Relaxed crystal structures

SiH4 (P21/c), relaxed in r2SCAN+D4:
{"group": "P2_1/c", "cell": {"a": 7.383, "b": 4.752, "c": 7.435, "beta": 104.81}, "sites": [["Si", "4e", 0.2491, 0.0662, 0.3483], ["H", "4e", 0.085, 0.0503, 0.185], ["H", "4e", 0.2024, 0.9321, 0.5107], ["H", "4e", 0.3003, 0.3648, 0.392], ["H", "4e", 0.4094, 0.9172, 0.3054]]}

SiH4 (P21/c), relaxed in r2SCAN:
{"group": "P2_1/c", "cell": {"a": 7.624, "b": 4.901, "c": 7.666, "beta": 105.04}, "sites": [["Si", "4e", 0.2493, 0.0666, 0.3484], ["H", "4e", 0.0897, 0.0504, 0.1898], ["H", "4e", 0.2049, 0.9367, 0.5063], ["H", "4e", 0.2984, 0.3564, 0.3904], ["H", "4e", 0.4048, 0.9225, 0.3071]]}

SiCH6 (R3), relaxed in r2SCAN+D4:
{"group": "R3", "cell": {"a": 7.33, "c": 5.794}, "sites": [["Si", "3a", 0, 0, 0], ["C", "3a", 0, 0, 0.3215], ["H", "9b", 0.2145, 0.0723, 0.9081], ["H", "9b", 0.8441, -0.0446, 0.3886]]}

SiH4 (I-43m), relaxed in r2SCAN+D4:
{"group": "I-43m", "cell": {"a": 5.133}, "sites": [["Si", "2a", 0, 0, 0], ["H", "8c", 0.1666, 0.1666, 0.1666]]}

SiH4 (I-42m), relaxed in r2SCAN+D4:
{"group": "I-42m", "cell": {"a": 4.336, "c": 6.873}, "sites": [["Si", "2a", 0, 0, 0], ["H", "8i", 0.1977, 0.1977, 0.1239]]}
